Relaxed structures from a DFT study of Pt(MeCp)Me3 adsorbed on Si(100)-(2×1), with one OH and one H on each dimer, and every OH on the same side of the row

They can include metastable forms and reference structures, such as a clean host or a free molecule. Learned potentials proposed many of the starting structures, and made any amorphous part.

A slab (C9H40O4PtSi56), relaxed in r2SCAN+rVV10 with the first 32 atoms held:
110
Lattice="10.8715 0 0 0 10.8715 0 0 0 32" pbc="T T F"
H 0.806 0.806 5.006
H 6.239 0.804 5
H 1.912 1.912 5.006
H 7.35 1.914 5
H 3.524 3.524 5.006
H 8.957 3.522 5
H 4.63 4.63 5.006
H 10.068 4.632 5
H 0.804 6.239 5
H 6.242 6.242 5.006
H 7.348 7.348 5.006
H 1.914 7.35 5
H 3.522 8.957 5
H 8.959 8.959 5.006
H 4.632 10.068 5
H 10.066 10.066 5.006
Si 0 0 5.928
Si 5.436 0 5.928
Si 2.718 2.718 5.928
Si 8.154 2.718 5.928
Si 0 5.436 5.928
Si 5.436 5.436 5.928
Si 2.718 8.154 5.928
Si 8.154 8.154 5.928
Si 4.077 1.359 7.287
Si 9.513 1.359 7.287
Si 1.359 4.077 7.287
Si 6.795 4.077 7.287
Si 4.077 6.795 7.287
Si 9.513 6.795 7.287
Si 1.359 9.513 7.287
Si 6.795 9.513 7.287
Si 8.132 0.025 8.643
Si 5.457 2.703 8.646
Si 10.847 2.74 8.643
Si 8.172 5.41 8.642
Si 2.698 5.459 8.645
Si 0.029 8.133 8.643
Si 5.412 8.176 8.643
Si 2.736 10.848 8.643
Si 1.353 1.357 9.922
Si 4.081 4.087 9.932
Si 6.787 6.787 9.919
Si 9.523 9.522 9.916
Si 6.795 1.365 10.079
Si 9.508 4.073 10.078
Si 1.368 6.799 10.083
Si 4.072 9.509 10.078
Si 2.73 2.702 11.231
Si 8.177 8.133 11.207
Si 0.004 0 11.258
Si 5.435 5.445 11.271
Si 5.434 0 11.463
Si 8.155 2.715 11.488
Si 0.006 5.428 11.461
Si 2.729 8.15 11.496
Si 4.01 1.421 12.728
Si 1.438 4 12.695
Si 6.728 4.144 12.742
Si 9.457 6.857 12.706
Si 6.885 9.434 12.66
Si 1.297 9.582 12.738
Si 9.583 1.292 12.754
Si 4.157 6.74 12.782
Si 4.916 3.224 13.936
Si 7.676 5.939 13.933
Si 10.371 8.645 13.93
Si 8.648 10.342 13.926
Si 2.214 0.508 13.952
Si 0.514 2.239 13.955
Si 3.197 4.934 13.957
Si 5.994 7.688 13.953
H 5.268 2.851 15.338
H 8.091 5.574 15.321
H 10.719 8.273 15.336
H 2.59 0.149 15.354
O 0.162 2.825 15.478
O 2.73 5.387 15.485
O 5.735 8.329 15.471
O 8.166 10.76 15.464
H 7.474 10.191 15.821
H 2.135 4.776 15.933
H 10.452 2.292 16.031
H 7.561 2.641 16.017
H 5.479 7.691 16.15
H 5.564 5.37 16.239
H 5.683 0.792 16.615
C 7.622 2.697 17.093
C 5.775 5.689 17.264
H 6.652 6.342 17.277
H 4.037 2.989 17.37
H 9.075 4.371 17.446
C 6.008 0.731 17.654
H 4.905 6.221 17.654
H 6.497 10.636 17.803
C 8.435 3.603 17.854
C 6.939 1.842 18
H 3.59 4.502 18.187
H 5.121 0.743 18.29
C 4.194 3.599 18.264
Pt 6.203 4.027 18.406
H 3.891 3.038 19.151
C 8.249 3.308 19.224
C 7.31 2.232 19.326
H 4.66 5.606 19.892
C 5.678 5.233 19.993
H 6.365 6.079 20.044
H 8.712 3.821 20.052
H 6.977 1.757 20.236
H 5.753 4.646 20.91

A slab (C9H40O4PtSi56), relaxed in r2SCAN+rVV10 with the first 32 atoms held:
110
Lattice="10.8715 0 0 0 10.8715 0 0 0 32" pbc="T T F"
H 0.806 0.806 5.006
H 6.239 0.804 5
H 1.912 1.912 5.006
H 7.35 1.914 5
H 3.524 3.524 5.006
H 8.957 3.522 5
H 4.63 4.63 5.006
H 10.068 4.632 5
H 0.804 6.239 5
H 6.242 6.242 5.006
H 7.348 7.348 5.006
H 1.914 7.35 5
H 3.522 8.957 5
H 8.959 8.959 5.006
H 4.632 10.068 5
H 10.066 10.066 5.006
Si 0 0 5.928
Si 5.436 0 5.928
Si 2.718 2.718 5.928
Si 8.154 2.718 5.928
Si 0 5.436 5.928
Si 5.436 5.436 5.928
Si 2.718 8.154 5.928
Si 8.154 8.154 5.928
Si 4.077 1.359 7.287
Si 9.513 1.359 7.287
Si 1.359 4.077 7.287
Si 6.795 4.077 7.287
Si 4.077 6.795 7.287
Si 9.513 6.795 7.287
Si 1.359 9.513 7.287
Si 6.795 9.513 7.287
Si 8.132 0.022 8.644
Si 5.457 2.7 8.646
Si 10.848 2.741 8.642
Si 8.172 5.414 8.644
Si 2.695 5.46 8.643
Si 0.025 8.133 8.644
Si 5.413 8.177 8.643
Si 2.739 10.848 8.644
Si 1.356 1.359 9.919
Si 4.075 4.082 9.925
Si 6.787 6.792 9.924
Si 9.516 9.514 9.921
Si 6.796 1.361 10.079
Si 9.511 4.076 10.078
Si 1.365 6.798 10.082
Si 4.078 9.512 10.081
Si 2.729 2.703 11.235
Si 8.167 8.137 11.231
Si 0.006 10.869 11.244
Si 5.433 5.435 11.257
Si 5.44 -0.001 11.475
Si 8.156 2.715 11.479
Si 0.007 5.43 11.469
Si 2.729 8.151 11.487
Si 9.583 1.286 12.733
Si 4.013 1.426 12.731
Si 1.434 3.995 12.706
Si 6.724 4.14 12.727
Si 9.453 6.853 12.721
Si 6.874 9.431 12.702
Si 1.303 9.587 12.725
Si 4.149 6.727 12.76
Si 2.217 0.511 13.946
Si 4.932 3.221 13.947
Si 7.66 5.926 13.934
Si 10.378 8.656 13.917
Si 8.65 10.352 13.939
Si 0.498 2.221 13.951
Si 3.203 4.92 13.957
Si 5.961 7.657 13.96
H 2.593 0.148 15.345
H 5.299 2.851 15.348
H 8.032 5.528 15.325
H 10.756 8.281 15.31
O 10.839 2.624 15.477
O 2.656 5.249 15.495
O 5.517 8.097 15.501
O 8.095 10.694 15.475
H 2.887 6.103 15.879
H 2.205 8.081 15.95
H 6.026 8.816 15.89
H 8.669 0.371 16.021
H 0.501 3.258 15.966
H 10.568 6.005 16.131
H 8.62 7.968 16.46
C 2.512 8.19 16.995
H 2.927 9.19 17.116
H 10.34 9.727 17.088
C 10.593 6.128 17.204
H 3.308 7.479 17.24
H 1.097 10.382 17.366
H 7.586 6.955 17.464
C 8.464 7.606 17.477
H 1.529 4.94 17.807
C 0.294 9.788 17.802
C 9.658 6.868 17.979
C 0.687 5.551 18.097
H 8.238 8.464 18.112
Pt 0.896 7.863 18.231
H 10.822 10.272 18.718
C 10.056 6.768 19.349
H 2.419 9.741 19.338
C 0.346 5.938 19.413
C 2.088 8.753 19.657
H 2.962 8.126 19.838
H 9.534 7.205 20.187
H 0.89 5.679 20.309
H 1.51 8.851 20.578

A slab (C9H40O4PtSi56), relaxed in r2SCAN+rVV10 with the first 32 atoms held:
110
Lattice="10.8715 0 0 0 10.8715 0 0 0 32" pbc="T T F"
H 0.806 0.806 5.006
H 6.239 0.804 5
H 1.912 1.912 5.006
H 7.35 1.914 5
H 3.524 3.524 5.006
H 8.957 3.522 5
H 4.63 4.63 5.006
H 10.068 4.632 5
H 0.804 6.239 5
H 6.242 6.242 5.006
H 7.348 7.348 5.006
H 1.914 7.35 5
H 3.522 8.957 5
H 8.959 8.959 5.006
H 4.632 10.068 5
H 10.066 10.066 5.006
Si 0 0 5.928
Si 5.436 0 5.928
Si 2.718 2.718 5.928
Si 8.154 2.718 5.928
Si 0 5.436 5.928
Si 5.436 5.436 5.928
Si 2.718 8.154 5.928
Si 8.154 8.154 5.928
Si 4.077 1.359 7.287
Si 9.513 1.359 7.287
Si 1.359 4.077 7.287
Si 6.795 4.077 7.287
Si 4.077 6.795 7.287
Si 9.513 6.795 7.287
Si 1.359 9.513 7.287
Si 6.795 9.513 7.287
Si 8.128 0.023 8.643
Si 5.447 2.693 8.644
Si 10.851 2.742 8.646
Si 8.184 5.419 8.642
Si 2.694 5.456 8.645
Si 0.018 8.122 8.64
Si 5.414 8.179 8.645
Si 2.744 10.86 8.644
Si 1.371 1.374 9.928
Si 4.06 4.064 9.93
Si 6.806 6.804 9.918
Si 9.502 9.498 9.911
Si 6.785 1.357 10.077
Si 9.519 4.085 10.082
Si 1.352 6.785 10.081
Si 4.082 9.525 10.079
Si 5.47 5.403 11.205
Si 0.029 10.833 11.196
Si 2.701 2.732 11.296
Si 8.147 8.162 11.266
Si 2.719 8.154 11.449
Si 5.436 0.006 11.499
Si 8.152 2.718 11.455
Si 0.007 5.427 11.506
Si 9.592 1.255 12.624
Si 4.163 6.705 12.63
Si 6.731 4.133 12.731
Si 9.447 6.869 12.735
Si 1.298 9.567 12.717
Si 4.008 1.436 12.758
Si 1.409 4.013 12.829
Si 6.858 9.456 12.777
Si 2.212 0.485 13.945
Si 0.445 2.138 13.943
Si 7.645 5.943 13.929
Si 5.899 7.618 13.918
Si 10.375 8.662 13.943
Si 8.685 10.4 13.944
Si 4.932 3.238 13.965
Si 3.251 4.992 13.956
H 2.556 0.09 15.345
H 7.993 5.599 15.342
H 10.751 8.298 15.344
O 10.576 2.302 15.423
H 5.32 2.882 15.364
O 5.254 7.884 15.441
O 8.303 0.058 15.472
O 2.909 5.614 15.463
H 3.507 6.33 15.714
H 8.91 0.739 15.793
H 10.57 4.999 16.065
H 5.783 8.407 16.051
H 0.22 2.598 16.194
H 2.252 3.144 16.23
H 8.506 3.29 16.636
C 10.594 5.043 17.144
C 2.428 2.881 17.278
H 2.615 1.81 17.354
H 1.564 6.25 17.545
H 3.314 3.427 17.605
C 8.398 3.733 17.626
H 7.54 4.41 17.593
H 10.063 1.459 17.936
C 0.707 5.726 17.935
H 0.848 0.821 18.015
C 9.626 4.478 18.02
H 8.165 2.943 18.342
Pt 0.818 3.465 18.444
C 0.14 1.51 18.477
C 0.347 5.574 19.294
C 10.027 4.787 19.36
H 10.845 1.204 19.511
H 2.445 1.828 19.771
C 2.038 2.816 19.981
H 2.857 3.525 20.102
H 0.899 5.954 20.14
H 9.488 4.515 20.255
H 1.447 2.774 20.898

A slab (C9H40O4PtSi56), relaxed in r2SCAN+rVV10 with the first 32 atoms held:
110
Lattice="10.8715 0 0 0 10.8715 0 0 0 32" pbc="T T F"
H 0.806 0.806 5.006
H 6.239 0.804 5
H 1.912 1.912 5.006
H 7.35 1.914 5
H 3.524 3.524 5.006
H 8.957 3.522 5
H 4.63 4.63 5.006
H 10.068 4.632 5
H 0.804 6.239 5
H 6.242 6.242 5.006
H 7.348 7.348 5.006
H 1.914 7.35 5
H 3.522 8.957 5
H 8.959 8.959 5.006
H 4.632 10.068 5
H 10.066 10.066 5.006
Si 0 0 5.928
Si 5.436 0 5.928
Si 2.718 2.718 5.928
Si 8.154 2.718 5.928
Si 0 5.436 5.928
Si 5.436 5.436 5.928
Si 2.718 8.154 5.928
Si 8.154 8.154 5.928
Si 4.077 1.359 7.287
Si 9.513 1.359 7.287
Si 1.359 4.077 7.287
Si 6.795 4.077 7.287
Si 4.077 6.795 7.287
Si 9.513 6.795 7.287
Si 1.359 9.513 7.287
Si 6.795 9.513 7.287
Si 8.132 0.026 8.645
Si 5.462 2.707 8.644
Si 10.846 2.741 8.643
Si 8.166 5.41 8.644
Si 2.698 5.46 8.646
Si 0.031 8.137 8.642
Si 5.412 8.174 8.645
Si 2.736 10.841 8.641
Si 1.35 1.347 9.913
Si 4.089 4.092 9.93
Si 6.779 6.782 9.929
Si 9.526 9.522 9.917
Si 6.801 1.373 10.078
Si 9.505 4.075 10.078
Si 1.367 6.803 10.083
Si 4.07 9.504 10.08
Si 2.747 2.682 11.2
Si 8.191 8.121 11.202
Si 10.867 0.009 11.267
Si 5.421 5.451 11.296
Si 5.438 0.002 11.449
Si 8.155 2.725 11.499
Si 0.001 5.436 11.457
Si 2.727 8.146 11.507
Si 1.441 3.976 12.632
Si 6.884 9.424 12.625
Si 4.018 1.415 12.719
Si 9.451 6.851 12.729
Si 1.294 9.588 12.736
Si 9.578 1.302 12.777
Si 6.727 4.155 12.758
Si 4.131 6.732 12.829
Si 2.223 0.508 13.944
Si 0.532 2.246 13.947
Si 4.933 3.204 13.946
Si 3.168 4.861 13.948
Si 10.365 8.66 13.93
Si 8.619 10.335 13.916
Si 7.652 5.958 13.964
Si 5.973 7.713 13.953
H 2.598 0.144 15.345
H 5.278 2.81 15.346
H 10.711 8.313 15.342
O 2.44 5.033 15.434
H 8.042 5.602 15.363
O 7.968 10.599 15.438
O 0.143 2.768 15.475
O 5.638 8.345 15.457
H 6.238 9.062 15.7
H 0.747 3.448 15.805
H 8.495 0.248 16.052
H 2.462 7.747 16.078
H 2.964 5.333 16.197
H 5.002 5.859 16.208
H 0.409 6.038 16.678
C 2.501 7.793 17.157
C 5.204 5.625 17.257
H 5.404 4.558 17.354
H 4.343 9.007 17.532
H 6.091 6.187 17.551
C 0.314 6.478 17.672
H 10.324 7.151 17.655
C 3.493 8.481 17.934
H 1.992 4.205 17.962
C 1.545 7.229 18.047
H 3.65 3.573 18.05
H 0.097 5.685 18.389
Pt 3.616 6.22 18.447
C 2.94 4.266 18.503
C 3.151 8.332 19.297
C 1.963 7.542 19.381
H 2.774 3.974 19.541
H 5.264 4.594 19.76
C 4.863 5.585 19.967
H 5.687 6.293 20.066
H 3.713 8.716 20.135
H 1.437 7.271 20.284
H 4.29 5.554 20.895
